Relaxed surfaces of La2Si2O7 (P21/c)

Miller indices refer to the conventional cell with roughly a = 5.5 Å, b = 8.8 Å, c = 14.2 Å, beta = 112.2°. A slab's termination, or an adsorbate's site, needn't be the most stable one. Unless it was free, the lattice is the bulk crystal's, which may come from another functional.

A (11-2) slab (40 La, 140 O and 40 Si atoms), relaxed in r2SCAN+rVV10 with the first 62 atoms held:
220
Lattice="10.2954 0 0 -2.8975 13.9562 0 0 0 38.786" pbc="T T F"
O 3.532 10.039 16.219
La 6.094 10.201 16.258
O -2.314 11.478 16.482
La 2.473 12.274 16.467
O 5.215 12.63 16.453
O 0.044 12.436 16.564
O -0.205 1.291 16.79
Si 0.046 6.7 16.94
La 2.441 0.988 16.979
La -0.653 3.658 17.477
Si -1.156 11.902 17.515
O 1.993 3.356 17.666
O -1.153 6.166 17.892
O 3.97 5.973 18.002
La 6.713 6.328 17.988
O 1.205 7.124 17.974
La 3.091 8.402 18.197
O 5.654 8.564 18.236
O -0.7 10.637 18.432
O -1.646 13.15 18.444
O 2.002 10.636 18.512
O 3.417 13.329 18.525
La 6.176 13.496 18.518
O 5.757 11.103 18.646
O 3.861 0.397 18.675
O 7.513 4.189 18.825
O 5.974 2.012 18.888
O 8.668 1.911 19.145
Si 5.378 0.528 19.195
Si 1.958 3.454 19.295
Si 5.732 9.696 19.428
Si 0.618 10.455 19.358
Si 7.29 2.741 19.491
O 0.579 4.284 19.641
Si 3.869 5.667 19.592
O 3.274 4.183 19.898
O 1.734 2.006 19.961
O 5.387 5.798 20.111
O 0.593 9.048 20.14
La 0.174 6.655 20.268
O 2.933 6.822 20.261
O 7.996 7.001 20.342
O 4.348 9.515 20.274
O 7.05 9.514 20.354
O 0.696 11.587 20.55
La 3.259 11.749 20.589
O 5.277 0.222 20.784
O 5.145 13.027 20.812
La -0.363 13.823 20.798
O 0.105 0.029 20.894
O 7.254 2.839 21.12
La -0.395 2.537 21.309
Si 7.506 8.249 21.271
La 6.807 5.207 21.807
Si 6.304 13.451 21.846
O -0.843 4.904 21.996
O 6.306 7.715 22.222
O 1.134 7.521 22.333
La 3.877 7.877 22.319
O -1.631 8.673 22.304
La 0.256 9.95 22.528
O 2.818 10.113 22.567
O 4.822 9.694 7.522
La 5.309 11.756 8.268
O 2.571 8.753 8.748
Si 4.135 9.048 8.837
O 4.525 13.778 8.96
O -0.519 3.109 9.282
O 5.043 7.799 9.454
O 0.926 5.559 9.613
La 1.806 3.304 9.669
La 8.683 5.374 9.763
O 7.767 7.478 9.838
O 6.798 11.269 9.804
O 4.188 10.35 9.905
O -0.946 10.352 9.996
La 1.489 10.275 10.14
O -1.533 12.957 10.233
O 2.672 1.29 10.426
Si 6.24 7.28 10.417
Si 7.491 0.276 10.499
Si -2.041 11.425 10.48
O 1.146 12.809 10.485
O 0.622 8.133 10.647
O 6.214 5.65 10.683
O 8.932 1.024 10.814
Si 9.373 2.556 10.775
Si -0.189 13.662 10.828
Si 0.963 6.598 10.87
O 6.308 1.281 11.03
O 8.248 3.608 11.327
O 3.227 3.897 11.503
O 4.527 12.926 11.478
O 0.458 2.833 11.606
O -0.405 6.094 11.695
O 2.335 6.419 11.733
La 5.81 3.47 11.81
O 6.247 8.152 11.82
La -1.42 8.678 11.849
La 5.327 10.754 12.049
O 7.91 11.074 12.051
O 2.762 10.825 12.272
Si 2.883 5.126 12.547
O 0.261 10.153 12.537
O -0.256 13.664 12.489
La 2.4 13.406 12.567
La 2.114 2.004 13.121
O 4.742 1.817 13.343
O 4.225 5.41 13.384
Si 1.616 10.415 13.351
O 6.892 4.481 13.647
O 1.778 4.599 13.605
La -0.703 4.759 13.727
La 5.875 6.945 13.925
O 8.452 6.996 13.917
O 4.823 9.143 14.131
La -1.265 11.869 14.133
O 2.091 9.087 14.173
O 6.225 11.782 14.191
O 1.283 11.678 14.305
O -1.923 9.541 14.377
O 3.767 12.851 14.368
O 0.047 2.641 14.536
O 8.797 0.471 14.556
O 1.195 0.352 14.793
Si 5.294 12.937 14.855
Si 4.757 1.915 14.977
Si 3.463 8.924 15.011
Si 8.509 8.12 15.111
Si -0.179 1.173 15.169
Si 6.702 4.152 15.238
O 3.379 2.746 15.309
O 6.106 2.662 15.476
O 4.563 0.509 15.709
O 3.54 7.463 15.701
O 8.196 4.283 15.813
La 3.025 5.072 15.935
O 5.714 5.264 15.89
O 0.537 5.459 15.994
O 7.137 7.884 15.98
O -0.447 7.958 16.02
O 8.71 0.736 22.792
O 6.796 12.193 22.766
O -0.787 12.267 22.806
O 3.534 0.931 22.896
La 6.222 1.122 22.851
O 1.052 1.912 22.973
O 4.684 5.686 23.077
O 2.81 12.689 23.085
O 3.141 3.533 23.31
Si 2.545 2.042 23.548
O 5.868 3.449 23.478
Si -0.869 5.022 23.617
Si -2.159 12.031 23.675
Si 4.491 4.28 23.809
Si 2.887 11.227 23.775
Si 1.056 7.214 23.931
O 8.052 5.842 23.993
O 0.45 5.723 24.23
O 9.2 3.554 24.25
O 2.583 7.3 24.418
O -2.023 10.61 24.409
O 5.067 8.473 24.481
O 0.125 8.369 24.595
O 4.259 11.064 24.613
La 7.614 8.282 24.653
O 1.527 11.008 24.655
O -2.102 13.155 24.869
La 0.475 13.206 24.861
La 9.95 1.436 25.059
O 2.356 1.713 25.139
O 7.469 1.596 25.181
O 5.023 0.785 25.402
O 4.506 4.378 25.443
Si 4.734 9.736 25.435
La 7.133 4.191 25.665
Si 6.364 1.069 26.239
La 3.95 6.745 26.219
O 6.089 9.998 26.249
O 6.605 6.488 26.297
O 3.588 9.326 26.514
O -1.56 9.077 26.735
La 1.023 9.397 26.737
La 7.77 11.473 26.937
La 3.437 2.725 26.976
O 0.103 11.999 26.966
O 9.652 0.101 27.091
O 4.015 13.732 27.053
O 8.789 3.362 27.18
O 6.02 2.298 27.283
O 1.823 7.225 27.308
O 0.999 2.587 27.459
O 2.94 4.914 27.756
Si 5.387 13.553 27.916
Si -0.126 3.639 28.011
O 0.315 5.171 27.972
Si 6.539 6.489 27.958
O 3.034 0.545 28.103
O 5.728 12.018 28.139
Si 1.757 5.919 28.287
O 5.204 7.342 28.301
Si 8.391 8.726 28.306
O 6.575 4.905 28.36
Si 0.11 12.871 28.369
O 7.883 7.194 28.553
La 4.861 9.876 28.646
O 7.296 9.799 28.79
O 2.162 9.801 28.881
O -1.417 12.673 28.948
La 0.565 0.821 29.023
O -0.449 8.882 28.982
La 7.441 2.891 29.117
O 8.321 0.636 29.173
O 1.307 12.352 29.332
O -0.529 3.086 29.504
O 1.825 6.373 29.826
Si 2.215 11.103 29.949
O 3.779 11.398 30.038
La 1.041 8.395 30.518
O 1.528 10.457 31.264

A (12-1) slab (32 La, 112 O and 32 Si atoms), relaxed in r2SCAN+rVV10 with the first 70 atoms held:
176
Lattice="13.1417 0 0 0.0966 13.9132 0 0 0 29.3215" pbc="T T F"
Si 0.43 1.199 12.102
O 11.986 1.467 12.169
O 1.106 2.696 12.214
Si 10.923 11.546 12.229
O 5.866 9.602 12.255
O 3.321 13.072 12.403
La 9.686 0.751 12.51
La 10.195 7.743 12.539
O 12.422 11.043 12.616
O 7.508 4.19 12.7
O 3.454 5.917 12.736
La 12.052 3.955 12.832
La 7.878 10.963 12.873
La 5.457 0.304 13.045
La 1.283 7.311 13.087
O 9.881 5.349 13.182
O 5.827 7.077 13.219
O 0.913 0.223 13.302
La 3.14 3.524 13.379
La 3.648 10.516 13.408
O 10.111 12.108 13.515
O 7.469 1.664 13.664
O 12.229 8.571 13.705
O 1.349 9.799 13.749
Si 2.509 13.634 13.689
Si 4.328 6.802 13.79
Si 12.905 10.067 13.817
Si 7.025 3.217 13.903
O 0.922 4.841 14.035
O 5.682 11.828 13.977
O 3.516 8.176 14.075
O 9.001 9.386 14.095
O 5.439 3.338 14.151
O 3.286 0.935 14.337
O 10.929 3.085 14.627
O 2.454 12.378 14.695
O 10 0.615 14.985
O 4.382 6.077 15.226
O 9.868 7.287 15.247
O 7.944 12.125 15.17
O 7.701 3.635 15.344
O 12.461 10.622 15.286
Si 6.358 12.246 15.419
Si 0.479 5.396 15.505
Si 9.056 8.662 15.531
Si 10.874 1.83 15.632
O 12.034 5.664 15.572
O 1.154 6.893 15.617
O 5.915 13.799 15.658
O 3.273 3.355 15.806
La 9.735 4.947 15.913
La 10.244 11.939 15.942
O 12.373 1.327 16.02
O 7.557 8.386 16.103
O 3.502 10.114 16.139
La 12.101 8.152 16.235
La 7.829 1.246 16.276
La 5.506 4.5 16.449
La 1.331 11.508 16.49
O 9.93 9.546 16.586
O 5.875 11.273 16.622
O 0.962 4.42 16.705
La 3.6 0.799 16.812
La 3.188 7.72 16.783
O 10.062 2.392 16.919
Si 2.46 3.917 17.093
O 7.517 5.861 17.067
O 12.277 12.767 17.108
O 1.3 0.083 17.153
Si 12.856 0.351 17.22
O 10.729 8.542 7.809
O 9.864 12.793 8.238
O 10.06 5.901 8.337
O 7.973 3.363 8.425
O 12.347 2.092 8.747
Si 10.869 7.259 8.748
O 7.627 9.015 8.717
O 4.585 11.758 8.657
O 1.084 12.297 8.867
Si 6.58 3.735 9
O 5.962 5.177 8.988
Si 9.057 13.895 8.97
O 12.41 6.828 9.139
O 3.568 8.532 9.06
La 9.635 10.132 9.109
Si 0.343 10.936 9.1
O 11.945 11.053 9.129
La 10.258 3.634 9.225
O 7.496 13.812 9.212
O 3.218 1.552 9.407
La 7.862 6.891 9.419
O 1.129 9.615 9.419
La 5.563 9.999 9.417
La 12.159 13.831 9.395
O 5.698 2.569 9.619
La 1.124 2.968 9.646
O 9.749 1.135 9.686
La 3.292 12.98 9.905
O 1.355 5.489 10.082
O 10.12 7.808 10.139
Si 2.581 9.217 10.133
La 3.705 6.266 10.174
Si 4.188 2.466 10.311
O 12.217 4.386 10.343
Si 12.945 5.874 10.326
O 7.454 11.386 10.317
O 3.483 3.921 10.416
Si 7.015 12.92 10.527
O 0.827 0.624 10.64
O 5.701 7.514 10.621
O 8.844 5.151 10.682
O 3.202 10.506 10.894
O 5.498 13.23 10.879
O 2.28 8.033 11.19
O 10.984 12.842 11.232
O 10.044 10.327 11.598
O 4.363 1.984 11.838
O 9.835 3.109 11.797
O 12.571 6.425 11.821
O 7.934 7.962 11.82
O 7.822 13.396 11.878
Si 6.338 8.058 12.023
Si 8.997 4.474 12.121
Si 4.386 10.989 17.201
Si 7.045 7.405 17.299
O 5.561 2.067 17.443
O 5.449 7.501 17.502
O 0.812 9.038 17.501
O 3.548 12.355 17.525
O 9.02 13.479 17.483
O 3.339 5.136 17.724
O 2.399 2.621 18.09
O 11.103 7.43 18.132
O 7.885 2.233 18.443
O 10.181 4.957 18.428
O 4.54 10.312 18.639
O 12.459 0.926 18.681
O 7.682 7.949 18.701
Si 6.368 2.543 18.794
O 9.901 11.542 18.906
O 5.93 4.077 19.004
Si 0.438 9.589 18.995
O 1.166 11.077 18.978
Si 9.195 12.997 19.011
La 9.678 9.197 19.148
Si 10.802 6.246 19.189
O 3.264 7.655 19.183
O 12.029 9.974 19.24
La 10.091 2.483 19.416
O 3.537 0.415 19.636
La 12.259 12.495 19.676
O 7.685 12.894 19.703
La 1.225 1.632 19.926
La 7.821 5.465 19.905
O 12.254 5.848 19.903
La 5.521 8.572 19.902
O 10.165 13.911 19.914
O 5.887 1.651 20.109
La 3.125 11.829 20.097
O 1.438 4.41 20.192
Si 13.04 4.527 20.221
La 3.748 5.331 20.213
O 0.974 8.635 20.183
O 9.815 6.931 20.262
O 7.421 10.286 20.334
Si 6.803 11.728 20.321
Si 4.326 1.568 20.351
O 12.299 3.166 20.455
O 5.756 6.449 20.604
Si 2.514 8.204 20.574
O 1.036 13.371 20.575
O 8.798 3.705 20.665
O 5.41 12.1 20.897
O 3.323 9.562 20.984
O 3.519 2.67 21.084
O 2.654 6.921 21.512

A (11-3) slab (24 La, 84 O and 24 Si atoms), relaxed in r2SCAN+rVV10 with the first 58 atoms held:
132
Lattice="10.2954 0 0 4.5621 16.0984 0 0 0 28.8944" pbc="T T F"
O 4.04 6.153 11.997
O 1.682 5.208 12.176
La 9.549 5.391 12.225
O 6.806 5.052 12.334
O 2.63 0.216 12.426
Si 3.454 9.734 12.434
La 2.183 2.681 12.451
O 4.829 2.441 12.714
Si 8.568 9.021 12.706
La 9.839 16.074 12.689
O 5.215 13.703 12.806
La 12.768 13.364 12.915
O 10.339 13.547 12.964
O 7.981 12.602 13.143
O 3.532 11.145 13.278
La 6.094 11.311 13.271
O 10.349 3.555 13.607
O 3.429 8.589 13.565
O 7.184 9.075 13.569
O 9.886 9.095 13.646
Si 6.705 5.185 13.947
Si 9.14 13.289 14.025
O 8.81 1.475 14.253
Si 4.794 2.974 14.256
La 3.01 6.319 14.333
O 5.769 6.477 14.281
O 10.832 6.672 14.312
O 3.415 3.866 14.367
O 8.222 5.451 14.412
O 1.209 1.447 14.528
O 11.259 15.961 14.482
Si 10.126 2.339 14.638
O 6.109 3.838 14.642
O 8.649 14.74 14.583
O 13.712 14.935 14.613
La 6.176 15.093 14.561
Si 8.214 0.129 14.947
Si 10.342 8.123 14.87
O 9.595 12.317 15.248
O 4.57 1.758 15.288
O 12.298 12.337 15.325
O 5.757 12.823 15.329
La 3.091 10.101 15.623
O 5.654 10.267 15.617
O 11.5 8.81 15.751
O 9.142 7.865 15.93
La 6.713 8.047 15.98
O 3.97 7.709 16.089
O 10.09 2.873 16.18
La 9.642 5.338 16.205
Si 10.913 12.39 16.188
La 2.441 2.632 16.444
O 1.993 5.097 16.469
Si 5.732 11.678 16.46
O 8.113 0.262 16.56
O 2.941 0.105 16.719
La 9.932 16.021 16.669
O 5.145 15.259 16.898
O 11.631 5.031 8.147
O 10.999 7.745 8.26
O 9.868 2.412 8.539
La 1.734 2.896 8.746
O 12.873 11.136 8.925
La 13.052 13.385 8.9
Si 11.401 6.36 8.997
O 12.124 15.383 9.186
La 9.418 8.487 9.605
O 10.42 10.46 9.747
O 2.468 6.556 9.93
O 2.802 1.158 10.03
Si 9.382 2.547 10.073
O 10.156 6.306 10.104
Si 11.928 10.888 10.192
O 8.214 3.625 10.434
Si 7.604 0.178 10.528
O 3.383 4.055 10.502
O 5.975 14.983 10.457
O 8.954 1.079 10.644
O 6.31 1.193 10.683
O 3.992 13.289 10.676
O 10.775 3.035 10.82
La 5.935 3.398 10.825
O 11.653 12.395 10.821
O 8.617 14.876 10.805
Si 7.303 15.862 10.844
O 6.56 12.412 10.927
La 9.034 12.484 11.001
Si 2.865 5.503 11.095
Si 5.494 13.6 11.188
O 12.511 9.85 11.357
O 8.511 10.194 11.615
O 4.909 9.59 11.707
O 8.443 7.627 11.838
O 12.06 15.332 11.842
La 5.845 7.548 12.131
La 13.637 13.864 16.764
O 7.421 6.079 17.053
O 11.038 13.785 17.056
O 4.277 11.822 17.187
O 10.97 11.218 17.279
O 6.97 11.562 17.538
Si 3.691 7.812 17.706
Si 6.321 15.909 17.799
La 10.447 8.928 17.893
O 2.626 9 17.968
La 8.985 1.915 18.069
O 4.144 2.278 18.075
Si 1.883 5.55 18.051
O 10.864 6.536 18.09
O 7.828 9.017 18.074
O 8.609 4.12 18.211
O 5.194 8.123 18.218
O 5.965 4.234 18.251
O 1.241 1.259 18.393
Si 7.316 5.135 18.366
O 3.211 6.429 18.438
O 6.705 1.688 18.46
Si 7.554 10.524 18.702
Si 5.537 2.767 18.822
O 9.325 15.106 18.79
O 1.822 4.156 18.864
O 6.718 14.856 18.964
O 9.061 10.952 19.148
La 10.063 12.924 19.289
O 7.357 6.029 19.709
Si 8.081 15.052 19.897
La 6.429 8.027 19.994
O 6.608 10.276 19.969
La 2.89 2.418 20.148
O 5.051 2.901 20.355
O 8.483 13.667 20.635
O 3.288 0.283 20.748
